Relaxed crystal structures

Sc2V3Si4 (Pnma), relaxed in r2SCAN:
{"group": "Pnma", "cell": {"a": 6.453, "b": 12.511, "c": 6.618}, "sites": [["Sc", "8d", -0.0026, 0.0951, 0.8289], ["V", "4c", 0.3357, 0.25, 0.0116], ["V", "8d", 0.1619, 0.1266, 0.3275], ["Si", "4c", 0.9611, 0.25, 0.1233], ["Si", "4c", 0.1979, 0.25, 0.6321], ["Si", "8d", 0.1661, 0.9586, 0.5395]]}

Sc2Nb3Si4 (P41212), relaxed in r2SCAN:
{"group": "P4_12_12", "cell": {"a": 6.898, "c": 12.708}, "sites": [["Sc", "8b", 0.0012, 0.3422, 0.2178], ["Nb", "4a", 0.1726, 0.1726, 0], ["Nb", "8b", 0.0068, 0.8507, 0.1229], ["Si", "8b", 0.0468, 0.3001, 0.8127], ["Si", "8b", 0.1406, 0.7942, 0.9285]]}

Sc3W2Si4 (P41212), relaxed in r2SCAN:
{"group": "P4_12_12", "cell": {"a": 6.827, "c": 12.545}, "sites": [["Sc", "8b", -0.0021, 0.3396, 0.2187], ["Sc", "4a", 0.1696, 0.1696, 0], ["W", "8b", 0.0034, 0.8437, 0.1231], ["Si", "8b", 0.0444, 0.2964, 0.8106], ["Si", "8b", 0.1337, 0.794, 0.9279]]}

ScNbSi (P4/nmm), relaxed in r2SCAN:
{"group": "P4/nmm", "origin": 2, "cell": {"a": 3.892, "c": 7.38}, "sites": [["Sc", "2c", 0.25, 0.25, 0.6452], ["Nb", "2a", 0.75, 0.25, 0], ["Si", "2c", 0.25, 0.25, 0.2573]]}

Sc2Nb3Si4 (P21/c), relaxed in r2SCAN:
{"group": "P2_1/c", "cell": {"a": 6.888, "b": 6.898, "c": 6.72, "beta": 108.8}, "sites": [["Sc", "4e", 0.3114, 0.8284, 0.4353], ["Nb", "2a", 0, 0, 0], ["Nb", "4e", 0.2466, 0.3199, 0.2536], ["Si", "4e", -0.0134, 0.1258, 0.3712], ["Si", "4e", 0.4208, 0.0304, 0.1383]]}

Sc2Nb3Si4 (Cmcm), relaxed in r2SCAN:
{"group": "Cmcm", "cell": {"a": 13.822, "b": 7.93, "c": 5.415}, "sites": [["Sc", "8g", 0.1379, 0.8584, 0.25], ["Nb", "4c", 0, 0.2651, 0.25], ["Nb", "8e", 0.3337, 0, 0], ["Si", "4c", 0, 0.5978, 0.25], ["Si", "8g", 0.3065, 0.6961, 0.25], ["Si", "4a", 0, 0, 0]]}
